Relaxed point defects in GaAl4P5 (P21)

Each is one defect in a periodic cell, named by the atoms that it adds and removes. Nearby atoms may have rearranged, and its site needn't be the most stable one. Unless it was free, the lattice is the bulk crystal's, which may come from another functional.

One P vacancy (Al32Ga8P39, charge +3), relaxed in r2SCAN:
79
Lattice="3.3436 6.3514 -9.6536 3.3436 -6.3514 -9.6536 -13.3788 0 -0.0003" pbc="T T T"
Al -2.761 0.029 -18.308
Al 3.859 0.024 -18.346
P -3.896 -0.778 -16.406
P 2.782 -0.802 -16.415
Al -6.106 0.03 -16.386
Al 0.555 0.006 -16.408
Al -7.244 -3.173 -14.451
Al -0.574 -3.17 -14.487
P -7.239 -0.799 -14.487
P -0.557 -0.8 -14.488
Al -2.781 -0.003 -14.466
Al 3.915 -0.032 -14.499
P -2.798 2.368 -14.487
P 3.932 2.353 -14.503
Al 2.513 3.354 -13.007
P -6.114 -3.967 -12.552
P 0.535 -3.963 -12.555
Al 2.766 -3.229 -12.57
P 2.757 -0.823 -12.59
Al -6.112 -0.03 -12.566
P -6.13 2.355 -12.585
Al -3.869 3.184 -12.562
Al -3.885 -3.169 -12.54
P -3.893 -0.797 -12.54
Al 0.521 -0.031 -12.546
P 0.51 2.354 -12.536
P -9.473 -3.99 -10.619
P -2.791 -3.969 -10.611
Al -7.213 -3.226 -10.61
Al -0.574 -3.17 -10.626
P -7.193 -0.821 -10.614
P -0.577 -0.796 -10.618
Ga -9.472 -0.596 -10.623
Ga -2.799 0.015 -10.612
P -2.796 2.386 -10.615
Al -0.589 3.228 -10.622
Al -6.716 3.355 -10.611
P -7.223 5.601 -10.615
P -0.569 5.575 -10.621
P -6.114 -3.964 -8.672
P 0.548 -3.967 -8.702
Ga -3.889 -3.16 -8.693
Ga 2.774 -3.222 -8.67
P -3.892 -0.793 -8.691
P 2.764 -0.813 -8.651
Al -6.114 -0.029 -8.656
Al 0.529 -0.029 -8.696
P 0.517 2.358 -8.707
Ga -3.863 3.199 -8.675
P -3.895 5.563 -8.687
P 2.772 5.608 -8.667
P -6.122 2.353 -8.643
Ga 2.53 3.352 -8.26
P -2.788 -3.973 -6.76
Al -7.238 -3.167 -6.759
Al -0.567 -3.176 -6.792
P -0.557 -0.803 -6.753
Al -2.791 -0.008 -6.758
P -2.801 2.365 -6.752
P -9.471 -3.958 -6.747
P -7.239 -0.795 -6.743
Al -9.453 -0.021 -6.748
P -9.446 2.364 -6.748
Al -7.228 3.224 -6.736
Al -0.597 3.18 -6.745
Al -3.935 -3.174 -4.857
Al 0.572 0.026 -4.856
Al -10.584 -3.127 -4.84
P -10.59 -0.775 -4.824
P -3.901 -0.803 -4.828
Al -6.125 0.006 -4.814
P -6.14 2.38 -4.824
P 0.565 2.388 -4.844
P -7.238 -0.799 -2.888
P -0.571 -0.75 -2.914
Al -9.445 0.024 -2.918
Al -2.83 0.028 -2.898
Ga -12.819 -0.033 -0.964
Ga -6.142 0.02 -0.958

One P vacancy (Al32Ga8P39, charge -3), loosely relaxed in r2SCAN:
79
Lattice="3.3436 6.3514 -9.6536 3.3436 -6.3514 -9.6536 -13.3788 0 -0.0003" pbc="T T T"
Al -2.789 0.033 -18.362
Al 3.919 0.006 -18.331
P -3.905 -0.78 -16.423
P 2.789 -0.814 -16.412
Al -6.147 0.033 -16.423
Al 0.568 -0.015 -16.394
P -7.246 -0.801 -14.497
P -0.57 -0.808 -14.464
Al -2.789 0.006 -14.486
Al 3.892 0.007 -14.467
P -2.704 2.388 -14.483
Al -7.258 3.149 -14.49
Al -0.428 3.131 -14.368
P 3.902 2.366 -14.28
P -6.161 -3.946 -12.611
Al -3.924 -3.177 -12.568
Al 2.765 -3.212 -12.57
P 2.739 -0.894 -12.624
P -3.909 -0.798 -12.554
P -6.072 2.391 -12.596
Al -3.876 3.171 -12.575
P 0.538 -4.036 -12.527
Al -6.148 0.016 -12.549
Al 0.572 0.007 -12.53
P 0.754 2.361 -12.433
Al 3.355 2.869 -11.695
Al -7.515 3.226 -10.856
Ga -9.602 0.369 -10.809
Al -7.27 -3.106 -10.663
P -7.329 -0.738 -10.658
P -2.8 -3.968 -10.617
P -9.484 -3.934 -10.625
Al -0.553 -3.193 -10.582
P -0.562 -0.817 -10.599
Ga -2.786 0.001 -10.617
P -2.801 2.381 -10.624
Al -0.54 3.112 -10.603
P -0.554 5.52 -10.598
P -7.221 5.614 -10.631
Ga 2.779 3.175 -9.118
P 2.795 -0.74 -8.775
P -6.269 2.424 -8.835
P -6.14 -3.933 -8.714
Ga -3.902 -3.154 -8.667
Ga 2.791 -3.104 -8.704
P -3.929 -0.769 -8.684
Al -6.185 0.04 -8.749
Al 0.558 0.002 -8.652
Ga -4.001 3.174 -8.729
P -3.908 5.565 -8.681
P 2.784 5.607 -8.67
P 0.555 -3.961 -8.629
P 0.491 2.362 -8.639
P -9.536 2.412 -6.932
P -9.451 -3.936 -6.774
Al -7.218 -3.145 -6.754
P -7.244 -0.765 -6.769
Al -9.504 0.037 -6.822
P -2.863 2.369 -6.763
Al -7.303 3.172 -6.837
P -2.765 -3.984 -6.734
P -0.558 -0.832 -6.715
Al -2.784 -0.017 -6.735
Al -0.608 3.147 -6.746
Al -0.511 -3.217 -6.619
P -10.574 -0.797 -4.856
P -6.169 2.383 -4.864
Al -10.612 3.166 -4.945
P -3.875 -0.824 -4.792
Al -6.111 -0.002 -4.828
P 0.534 2.315 -4.828
Al -3.927 3.157 -4.805
Al 0.542 -0.083 -4.732
P -7.24 -0.79 -2.902
Al -9.482 0.022 -2.911
P -0.491 -0.969 -2.785
Al -2.697 -0.087 -2.848
Ga -6.117 -0.007 -0.96
Ga -12.818 0.056 -0.943

One P vacancy (Al32Ga8P39, charge +1), relaxed in r2SCAN:
79
Lattice="3.3436 6.3514 -9.6536 3.3436 -6.3514 -9.6536 -13.3788 0 -0.0003" pbc="T T T"
Al -2.795 -0.003 -18.336
Al 3.897 0.001 -18.348
P -3.889 -0.794 -16.397
P 2.79 -0.792 -16.414
Al -6.113 -0.007 -16.428
Al 0.555 0.003 -16.411
P -7.24 -0.805 -14.505
P -0.544 -0.795 -14.472
Al -2.776 0.004 -14.463
Al 3.928 0.015 -14.501
Al -0.531 3.179 -14.451
P -2.785 2.381 -14.448
P 3.899 2.388 -14.394
P -6.137 -3.969 -12.595
Al -3.9 -3.177 -12.556
Al 2.777 -3.194 -12.575
P 2.762 -0.792 -12.592
Al -6.129 0.019 -12.589
P 0.552 -3.975 -12.538
P -3.911 -0.796 -12.545
Al 0.528 0.017 -12.525
P -6.206 2.392 -12.517
P 0.619 2.39 -12.497
Al -3.939 3.18 -12.525
Al 2.865 3.21 -12.396
P -2.794 -3.964 -10.613
P -9.476 -3.921 -10.627
Al -7.222 -3.196 -10.633
Al -0.561 -3.181 -10.597
P -7.191 -0.796 -10.629
P -0.571 -0.804 -10.609
Ga -9.471 -0.435 -10.62
Ga -2.802 0.006 -10.611
P -2.8 2.377 -10.619
Al -7.414 3.206 -10.617
Al -0.573 3.185 -10.612
P -7.272 5.574 -10.626
P -0.575 5.559 -10.611
Ga 2.873 3.207 -8.852
P -6.127 -3.975 -8.688
P 0.554 -3.971 -8.65
Ga -3.901 -3.165 -8.683
Ga 2.787 -3.198 -8.668
P -3.905 -0.788 -8.681
P 2.762 -0.796 -8.651
Al -6.127 0.014 -8.662
Al 0.53 0.019 -8.695
P -6.201 2.386 -8.722
P 0.62 2.392 -8.73
Ga -3.937 3.191 -8.719
P -3.913 5.561 -8.687
P 2.802 5.581 -8.725
P -9.474 2.387 -6.851
P -0.555 -0.792 -6.753
Al -9.441 0.015 -6.756
P -2.793 2.385 -6.788
Al -7.244 3.182 -6.756
Al -0.542 3.182 -6.79
P -9.458 -3.979 -6.748
P -2.795 -3.971 -6.745
Al -7.225 -3.179 -6.748
Al -0.57 -3.17 -6.706
P -7.23 -0.801 -6.745
Al -2.787 0.006 -6.749
P 0.552 2.37 -4.85
Al -10.602 3.172 -4.887
Al -10.593 -3.175 -4.834
P -10.581 -0.796 -4.85
P -3.889 -0.798 -4.812
Al -6.122 -0.006 -4.803
Al 0.569 -0.007 -4.828
P -6.126 2.373 -4.834
Al -3.893 3.175 -4.832
P -7.258 -0.797 -2.881
P -0.54 -0.775 -2.869
Al -9.482 0.001 -2.911
Al -2.79 -0.003 -2.876
Ga -6.146 0.015 -0.955
Ga -12.814 0.075 -0.969

One P vacancy (Al32Ga8P39, charge -1), relaxed in r2SCAN:
79
Lattice="3.3436 6.3514 -9.6536 3.3436 -6.3514 -9.6536 -13.3788 0 -0.0003" pbc="T T T"
Al 3.919 0.006 -18.366
Al -2.805 0.033 -18.339
P 2.786 -0.834 -16.474
P -3.911 -0.784 -16.406
Al -6.136 0.04 -16.41
Al 0.558 -0.024 -16.416
P -7.245 -0.795 -14.483
P -0.598 -0.83 -14.507
Al 3.888 -0.05 -14.543
Al -2.817 0.003 -14.47
P 3.898 2.325 -14.471
Al -0.56 3.154 -14.45
P -2.831 2.385 -14.423
Al -7.259 3.167 -14.442
P 2.713 -0.89 -12.684
Al 2.774 -3.222 -12.595
Al 0.515 -0.057 -12.578
P 0.565 -4.057 -12.539
P -6.144 -3.951 -12.534
Al -3.908 -3.164 -12.527
P -3.943 -0.779 -12.538
Al -6.187 0.046 -12.519
P 0.57 2.315 -12.531
Al -4.005 3.171 -12.476
P -6.31 2.43 -12.388
Al 2.917 2.763 -12.335
Ga 3.736 0.373 -10.927
P -2.791 -3.969 -10.6
P -9.491 -3.932 -10.641
Al -0.548 -3.197 -10.609
Al -7.291 -3.085 -10.628
P -0.564 -0.817 -10.61
P -7.385 -0.687 -10.637
Ga -2.794 -0.001 -10.613
P -2.779 2.379 -10.598
Al -0.512 3.142 -10.591
P -0.564 5.529 -10.619
P -7.267 5.599 -10.606
Al -7.59 3.251 -10.36
Ga -10.075 3.277 -8.909
P 2.841 -0.679 -8.816
P 0.81 2.416 -8.769
P 0.571 -3.956 -8.669
P -6.161 -3.931 -8.693
Ga -3.918 -3.162 -8.679
Ga 2.799 -3.076 -8.719
P -3.938 -0.783 -8.696
Al -6.184 0.022 -8.714
Al 0.605 0.042 -8.707
P -6.156 2.397 -8.65
Ga -3.911 3.184 -8.685
P -3.92 5.566 -8.692
P 2.809 5.622 -8.682
P -0.543 -0.797 -6.771
Al -9.473 0.03 -6.809
Al -2.781 -0.012 -6.77
P -2.724 2.368 -6.787
Al -0.437 3.13 -6.842
P -2.808 -3.99 -6.748
P -9.483 -3.927 -6.75
Al -7.247 -3.156 -6.734
Al -0.572 -3.177 -6.738
P -7.239 -0.783 -6.75
P -9.432 2.399 -6.743
Al -7.215 3.174 -6.69
P -10.574 -0.801 -4.856
P -3.883 -0.819 -4.826
Al 0.553 -0.096 -4.773
Al -6.121 -0.011 -4.808
P 0.57 2.303 -4.842
P -6.091 2.37 -4.778
Al -3.85 3.138 -4.829
Al -10.591 3.172 -4.839
P -7.267 -0.799 -2.887
Al -2.724 -0.107 -2.875
Al -9.497 0.012 -2.897
P -0.499 -1.02 -2.81
Ga -6.135 0 -0.965
Ga -12.83 0.063 -0.957

One P vacancy (Al32Ga8P39, charge -2, atomic moments summing to 0.4 μB), relaxed in r2SCAN:
79
Lattice="3.3436 6.3514 -9.6536 3.3436 -6.3514 -9.6536 -13.3788 0 -0.0003" pbc="T T T"
Al -2.8 0.017 -18.356
Al 3.906 0.023 -18.334
P -3.91 -0.781 -16.416
P 2.786 -0.808 -16.422
Al -6.144 0.04 -16.417
Al 0.562 -0.015 -16.397
P -7.249 -0.804 -14.501
P -0.569 -0.812 -14.468
Al -2.788 0.003 -14.481
Al 3.892 0.002 -14.481
P -2.729 2.387 -14.461
Al -7.262 3.16 -14.49
Al -0.447 3.141 -14.381
P 3.901 2.367 -14.281
P -6.155 -3.96 -12.605
Al -3.918 -3.182 -12.559
Al 2.771 -3.214 -12.579
P 2.741 -0.894 -12.636
P -3.909 -0.801 -12.553
Al -6.148 0.001 -12.553
P -6.132 2.382 -12.564
Al -3.908 3.171 -12.55
P 0.547 -4.037 -12.524
Al 0.566 -0.013 -12.532
P 0.718 2.351 -12.427
Al 3.175 2.844 -11.806
Ga -9.545 0.34 -10.864
Al -7.266 -3.122 -10.662
P -7.312 -0.753 -10.657
Al -7.474 3.205 -10.741
P -2.797 -3.97 -10.61
P -9.484 -3.932 -10.632
Al -0.551 -3.19 -10.58
P -0.562 -0.814 -10.598
Ga -2.79 -0.008 -10.615
P -2.802 2.373 -10.62
Al -0.549 3.131 -10.588
P -0.562 5.53 -10.598
P -7.254 5.589 -10.632
Ga 2.851 3.256 -9.085
P 2.819 -0.709 -8.806
P -6.249 2.403 -8.784
P -6.143 -3.948 -8.711
Ga -3.905 -3.163 -8.667
Ga 2.799 -3.086 -8.713
P -3.926 -0.779 -8.683
Al -6.177 0.017 -8.737
Al 0.577 0.014 -8.668
P 0.565 2.385 -8.668
Ga -3.977 3.177 -8.724
P -3.915 5.562 -8.684
P 2.779 5.636 -8.672
P 0.563 -3.945 -8.623
P -9.524 2.425 -6.929
P -9.458 -3.929 -6.772
P -7.244 -0.773 -6.765
Al -9.494 0.045 -6.835
P -2.836 2.371 -6.772
Al -7.292 3.175 -6.798
Al -0.573 3.153 -6.766
P -2.771 -3.983 -6.731
Al -7.219 -3.152 -6.749
P -0.55 -0.817 -6.728
Al -2.782 -0.014 -6.743
Al -0.523 -3.199 -6.623
P -10.575 -0.795 -4.872
Al -10.608 3.164 -4.935
P -3.874 -0.822 -4.798
Al -6.114 -0.009 -4.823
P 0.541 2.314 -4.836
P -6.152 2.375 -4.849
Al -3.91 3.152 -4.807
Al 0.545 -0.08 -4.746
P -7.252 -0.796 -2.897
Al -2.71 -0.086 -2.851
Al -9.492 0.007 -2.919
P -0.496 -0.97 -2.791
Ga -6.128 -0.004 -0.962
Ga -12.833 0.066 -0.948

One Ga vacancy (Al32Ga7P40, charge -3), loosely relaxed in r2SCAN:
79
Lattice="3.3436 6.3514 -9.6536 3.3436 -6.3514 -9.6536 -13.3788 0 -0.0003" pbc="T T T"
Al -2.803 0.004 -18.352
Al 3.908 0.007 -18.343
P -3.909 -0.808 -16.416
P 2.794 -0.798 -16.421
Al -6.15 0 -16.406
Al 0.565 -0.013 -16.412
Al -0.559 -3.174 -14.481
P -7.25 -0.793 -14.473
P -0.564 -0.797 -14.486
Al -2.791 -0.007 -14.483
P -2.793 2.379 -14.481
P 3.89 2.363 -14.469
Al -7.254 3.154 -14.475
Al -0.551 3.166 -14.468
Al 3.849 -0.047 -14.403
P -6.144 -3.973 -12.551
P 0.557 -3.972 -12.551
Al -3.918 -3.176 -12.555
Al 2.788 -3.081 -12.552
P -3.902 -0.801 -12.557
Al 0.652 -0.041 -12.56
P 0.571 2.369 -12.555
P 2.84 -0.766 -12.455
Al -6.172 -0.045 -12.463
P -6.144 2.365 -12.535
Al -3.927 3.162 -12.544
Al 2.84 3.156 -12.465
P -9.48 -3.955 -10.62
P -2.791 -3.969 -10.62
Al -0.552 -3.165 -10.616
Al -7.252 -3.077 -10.624
P -7.363 -0.762 -10.622
P -0.539 -0.794 -10.621
Ga -2.769 -0.018 -10.621
P -9.481 2.245 -10.616
P -2.787 2.375 -10.62
Al -0.542 3.149 -10.618
Al -7.351 3.158 -10.623
P -0.557 5.544 -10.622
P -7.255 5.555 -10.62
P 2.854 -0.745 -8.806
Al -6.172 -0.043 -8.782
Ga 2.834 3.173 -8.782
P -6.141 -3.972 -8.695
P 0.557 -3.971 -8.688
Ga -3.913 -3.163 -8.686
Ga 2.787 -3.064 -8.686
P -3.902 -0.789 -8.686
Al 0.654 -0.037 -8.678
P -6.145 2.367 -8.706
P 0.568 2.369 -8.687
Ga -3.926 3.165 -8.696
P -3.909 5.554 -8.692
P 2.786 5.568 -8.692
P -9.481 -3.976 -6.762
P -2.787 -3.977 -6.76
Al -7.257 -3.165 -6.764
P -7.253 -0.792 -6.773
P -0.556 -0.799 -6.757
Al -9.538 -0.04 -6.833
Al -2.776 -0.004 -6.763
P -9.497 2.367 -6.773
P -2.787 2.379 -6.762
Al -7.268 3.149 -6.777
Al -0.54 3.173 -6.769
Al -0.545 -3.178 -6.746
P -10.587 -0.809 -4.823
P -3.904 -0.799 -4.831
Al -6.143 -0.01 -4.845
Al 0.559 -0.008 -4.816
P -6.136 2.374 -4.832
P 0.551 2.373 -4.822
Al -10.594 3.182 -4.847
P -7.252 -0.802 -2.9
P -0.559 -0.8 -2.89
Al -9.49 0.002 -2.892
Al -2.779 0.003 -2.897
Ga -12.827 0.045 -0.963
Ga -6.131 0.001 -0.969

One Ga vacancy (Al32Ga7P40, charge -2, atomic moments summing to 0.5 μB), relaxed in r2SCAN:
79
Lattice="3.3436 6.3514 -9.6536 3.3436 -6.3514 -9.6536 -13.3788 0 -0.0003" pbc="T T T"
Al -2.793 -0.001 -18.356
Al 3.9 0.007 -18.34
P -3.92 -0.804 -16.426
P 2.802 -0.787 -16.396
Al -6.156 0.002 -16.398
Al 0.567 -0.01 -16.412
Al -7.249 -3.166 -14.493
Al -0.56 -3.172 -14.479
P -7.262 -0.79 -14.459
P -0.579 -0.795 -14.497
Al -2.804 -0.004 -14.493
P -2.795 2.38 -14.479
Al -7.261 3.157 -14.475
Al -0.549 3.16 -14.469
Al 3.852 -0.035 -14.367
P 3.885 2.365 -14.449
P -6.145 -3.976 -12.552
Al -3.922 -3.167 -12.554
Al 2.769 -3.099 -12.561
P -3.922 -0.791 -12.563
Al 0.624 -0.041 -12.578
P 0.572 2.361 -12.552
P 0.55 -3.983 -12.549
Al -6.195 -0.041 -12.452
P -6.162 2.362 -12.531
Al -3.937 3.157 -12.546
P 2.799 -0.789 -12.431
Al 2.833 3.152 -12.447
P -9.459 -3.966 -10.654
P -2.796 -3.968 -10.622
Al -0.563 -3.165 -10.625
Al -7.228 -3.089 -10.615
P -7.354 -0.783 -10.586
P -0.565 -0.789 -10.65
Ga -2.796 -0.013 -10.627
P -9.494 2.243 -10.596
P -2.791 2.374 -10.624
Al -7.362 3.152 -10.615
Al -0.549 3.156 -10.627
P -7.245 5.547 -10.63
P -0.559 5.544 -10.623
Al -6.143 -0.039 -8.776
Ga 2.837 3.203 -8.787
P -6.133 -3.978 -8.689
P 0.554 -3.966 -8.695
Ga -3.907 -3.163 -8.686
Ga 2.806 -3.17 -8.728
P -3.887 -0.789 -8.676
P 2.784 -0.816 -8.709
Al 0.578 0.018 -8.736
P -6.143 2.364 -8.71
P 0.575 2.397 -8.691
Ga -3.922 3.163 -8.695
P -3.902 5.548 -8.692
P 2.783 5.587 -8.69
P -9.479 -3.967 -6.763
P -2.779 -3.976 -6.761
Al -7.247 -3.168 -6.765
P -7.218 -0.79 -6.775
P -0.525 -0.796 -6.772
Al -9.448 0.017 -6.815
Al -2.76 -0.001 -6.762
P -9.492 2.395 -6.783
P -2.783 2.38 -6.758
Al -7.254 3.16 -6.781
Al -0.546 3.185 -6.763
Al -0.537 -3.181 -6.74
P -10.571 -0.804 -4.861
P -3.89 -0.807 -4.832
Al -6.125 -0.004 -4.835
Al 0.575 0.004 -4.828
P -6.138 2.379 -4.83
P 0.554 2.38 -4.825
P -7.242 -0.808 -2.901
P -0.549 -0.803 -2.905
Al -9.478 0.001 -2.905
Al -2.773 -0.004 -2.897
Ga -12.816 0.026 -0.972
Ga -6.133 0.001 -0.967

One Al vacancy (Al31Ga8P40, charge -3), loosely relaxed in r2SCAN:
79
Lattice="3.3436 6.3514 -9.6536 3.3436 -6.3514 -9.6536 -13.3788 0 -0.0003" pbc="T T T"
Al -2.831 -0.04 -18.262
Al 4.001 -0.033 -18.346
P -4.012 -0.762 -16.416
P 2.805 -0.793 -16.412
Al 0.577 -0.015 -16.415
P -7.187 -0.759 -14.583
Al -2.825 -0.043 -14.572
Al -7.246 -3.076 -14.487
P -0.552 -0.797 -14.481
Al 4.001 -0.043 -14.466
P -2.796 2.367 -14.498
P 3.915 2.366 -14.482
Al -0.578 3.164 -14.491
P -6.14 -3.972 -12.557
P 0.556 -3.976 -12.554
Al -3.913 -3.167 -12.556
P -3.911 -0.793 -12.568
Al -6.194 -0.043 -12.623
Al 0.563 -0.004 -12.553
P -6.148 2.367 -12.563
P 0.557 2.38 -12.556
Al -3.92 3.15 -12.569
Al 2.804 3.176 -12.564
Al 2.799 -3.173 -12.537
P 2.785 -0.794 -12.548
P -9.486 -3.972 -10.609
P -2.789 -3.97 -10.623
Al -7.254 -3.189 -10.614
Al -0.549 -3.183 -10.606
P -7.243 -0.802 -10.614
P -0.561 -0.797 -10.623
Ga -9.476 0.014 -10.614
Ga -2.8 -0.002 -10.643
P -9.482 2.392 -10.616
P -2.789 2.382 -10.625
Al -7.246 3.188 -10.638
Al -0.555 3.179 -10.617
P -7.25 5.562 -10.613
P -0.553 5.556 -10.617
P -6.144 -3.983 -8.678
P 0.575 -3.978 -8.696
Ga -3.927 -3.184 -8.691
P -3.903 -0.795 -8.696
P 2.786 -0.78 -8.69
Al -6.141 0.006 -8.689
Al 0.564 0.009 -8.693
P -6.141 2.382 -8.69
P 0.558 2.381 -8.691
Ga -3.915 3.19 -8.699
Ga 2.792 3.286 -8.691
P -3.902 5.565 -8.695
Ga 2.843 -3.173 -8.608
P 2.865 5.61 -8.559
P -9.481 -4.096 -6.767
P -2.784 -3.977 -6.764
Al -7.347 -3.193 -6.762
Al -0.537 -3.202 -6.762
P -7.247 -0.795 -6.761
P -0.551 -0.806 -6.76
Al -9.477 0.03 -6.759
Al -2.78 -0.006 -6.766
P -9.477 2.387 -6.759
P -2.788 2.376 -6.766
Al -0.549 3.187 -6.76
Al -7.252 3.274 -6.766
Al -10.542 -3.194 -4.916
P -10.589 -0.796 -4.831
P -3.905 -0.8 -4.833
Al -6.143 0.004 -4.835
Al 0.569 0.005 -4.821
P -6.138 2.38 -4.835
P 0.561 2.382 -4.827
Al -3.91 3.178 -4.832
P -7.252 -0.809 -2.902
P -0.551 -0.797 -2.902
Al -9.492 0.002 -2.889
Al -2.778 -0.012 -2.895
Ga -6.13 -0.004 -0.968
Ga -12.875 -0.028 -0.88

One Al vacancy (Al31Ga8P40, charge -2, atomic moments summing to 0.5 μB), loosely relaxed in r2SCAN:
79
Lattice="3.3436 6.3514 -9.6536 3.3436 -6.3514 -9.6536 -13.3788 0 -0.0003" pbc="T T T"
Al -2.844 -0.028 -18.253
Al 3.945 -0.014 -18.346
P -4.022 -0.767 -16.385
P 2.776 -0.8 -16.425
Al 0.557 -0.006 -16.417
P -7.223 -0.813 -14.577
Al -2.799 -0.038 -14.562
P -0.541 -0.798 -14.476
Al 3.951 -0.004 -14.517
P -2.792 2.366 -14.497
P 3.914 2.387 -14.483
P -6.137 -3.969 -12.558
P 0.556 -3.97 -12.553
Al -3.904 -3.174 -12.554
P -3.881 -0.799 -12.569
P 2.814 -0.795 -12.561
Al -6.123 -0.005 -12.645
Al 0.581 0.002 -12.557
P -6.144 2.384 -12.573
P 0.558 2.383 -12.555
Al -3.908 3.157 -12.57
Al 2.798 3.182 -12.553
Al 2.797 -3.178 -12.533
P -7.235 -0.794 -10.668
P -9.485 -3.96 -10.596
P -2.791 -3.969 -10.618
Al -7.251 -3.184 -10.615
Al -0.553 -3.178 -10.609
P -0.544 -0.795 -10.622
Ga -9.467 0.023 -10.622
Ga -2.783 0.004 -10.636
P -9.481 2.401 -10.612
P -2.793 2.385 -10.622
Al -7.245 3.188 -10.632
Al -0.558 3.175 -10.616
P -7.249 5.563 -10.601
P -0.561 5.552 -10.622
P -6.144 -3.98 -8.679
P 0.565 -3.971 -8.694
Ga -3.926 -3.178 -8.69
P -3.896 -0.792 -8.7
P 2.794 -0.782 -8.699
Al -6.133 0.005 -8.714
Al 0.569 0.003 -8.684
P -6.139 2.381 -8.693
P 0.554 2.375 -8.688
Ga -3.917 3.194 -8.696
Ga 2.782 3.25 -8.677
P -3.92 5.569 -8.692
Ga 2.829 -3.169 -8.601
P 2.802 5.584 -8.547
P -9.479 -4.115 -6.773
P -2.79 -3.973 -6.763
Al -7.341 -3.197 -6.761
Al -0.549 -3.193 -6.765
P -7.24 -0.803 -6.78
Al -9.467 0.011 -6.767
Al -2.782 -0.003 -6.764
P -9.456 2.368 -6.774
P -2.795 2.377 -6.766
Al -0.561 3.177 -6.762
Al -7.238 3.265 -6.757
P -0.552 -0.803 -6.746
Al -10.543 -3.186 -4.924
Al -10.585 3.192 -4.858
Al -3.92 -3.182 -4.836
P -10.586 -0.792 -4.832
P -3.899 -0.798 -4.83
Al -6.138 -0.002 -4.843
Al 0.566 -0.003 -4.803
P -6.135 2.373 -4.832
P 0.553 2.377 -4.826
Al -3.91 3.178 -4.832
P -7.25 -0.805 -2.904
P -0.548 -0.791 -2.854
Al -9.488 0 -2.889
Al -2.78 -0.003 -2.892
Ga -6.137 0 -0.966
Ga -12.843 0.002 -0.849

One interstitial P atom (Al32Ga8P41, charge +1), loosely relaxed in r2SCAN:
81
Lattice="3.3436 6.3514 -9.6536 3.3436 -6.3514 -9.6536 -13.3788 0 -0.0003" pbc="T T T"
P 6.069 -0.532 -18.357
Al 3.542 -0.273 -18.362
Al -2.758 0.017 -18.345
P -3.855 -0.798 -16.417
Al 0.515 -0.011 -16.388
Al -6.04 0.059 -16.356
P 2.705 -0.908 -16.31
Al -7.242 -3.165 -14.489
P -7.216 -0.787 -14.495
P -0.567 -0.822 -14.46
Al -2.777 0 -14.458
Al 3.951 0.026 -14.518
P 3.938 2.396 -14.504
P -2.741 2.37 -14.385
Al -0.564 3.185 -14.391
P -6.119 -3.963 -12.575
P 0.607 -3.98 -12.575
Al -3.916 -3.163 -12.578
Al 2.82 -3.135 -12.561
P -3.915 -0.795 -12.551
P 2.831 -0.767 -12.566
Al 0.589 -0.016 -12.566
Al -6.133 0.021 -12.542
P 0.618 2.349 -12.538
P -6.155 2.392 -12.522
Al -3.926 3.177 -12.523
Al 2.825 3.181 -12.547
Al -0.604 -3.159 -10.752
P -0.62 5.45 -10.755
P -2.818 -3.975 -10.661
P -9.368 -3.939 -10.686
Al -0.567 3.089 -10.651
Al -7.162 -3.139 -10.636
P -7.236 -0.767 -10.611
P -0.546 -0.803 -10.638
Ga -9.472 0.021 -10.605
Ga -2.791 -0.012 -10.628
P -9.476 2.428 -10.588
P -2.799 2.355 -10.613
Al -7.237 3.198 -10.589
P -7.241 5.571 -10.607
P -0.159 -4.283 -8.728
P -6.091 -3.962 -8.693
Ga -3.874 -3.182 -8.699
P -3.885 -0.814 -8.705
P 2.807 -0.835 -8.677
Al 0.562 -0.062 -8.69
Al -6.095 0.023 -8.697
P 0.529 2.349 -8.673
P -6.106 2.393 -8.687
Ga -3.882 3.186 -8.693
Ga 2.737 3.171 -8.662
P -3.877 5.56 -8.704
Ga -10.139 -3.165 -8.643
P 1.755 -4.824 -7.878
P -7.197 -0.755 -6.76
P -0.563 -0.838 -6.763
Al -9.446 0.011 -6.762
Al -2.795 -0.031 -6.77
P -2.812 2.336 -6.765
P -9.46 2.412 -6.766
Al -7.211 3.183 -6.762
P -2.911 -3.991 -6.685
Al -0.715 -3.209 -6.673
Al -7.021 -3.113 -6.693
Al -0.592 3.088 -6.713
P -9.184 -3.914 -6.605
Al -10.537 -3.141 -4.823
P -10.574 -0.774 -4.84
P -3.893 -0.798 -4.823
Al -6.117 0.018 -4.811
Al 0.572 -0.022 -4.838
P -6.12 2.385 -4.823
P 0.578 2.352 -4.815
Al -3.894 3.161 -4.838
P -7.272 -0.803 -2.915
P -0.533 -0.801 -2.903
Al -9.483 0.016 -2.896
Al -2.749 -0.001 -2.923
Ga -6.161 0.004 -1.003
Ga -12.785 0.061 -1.023
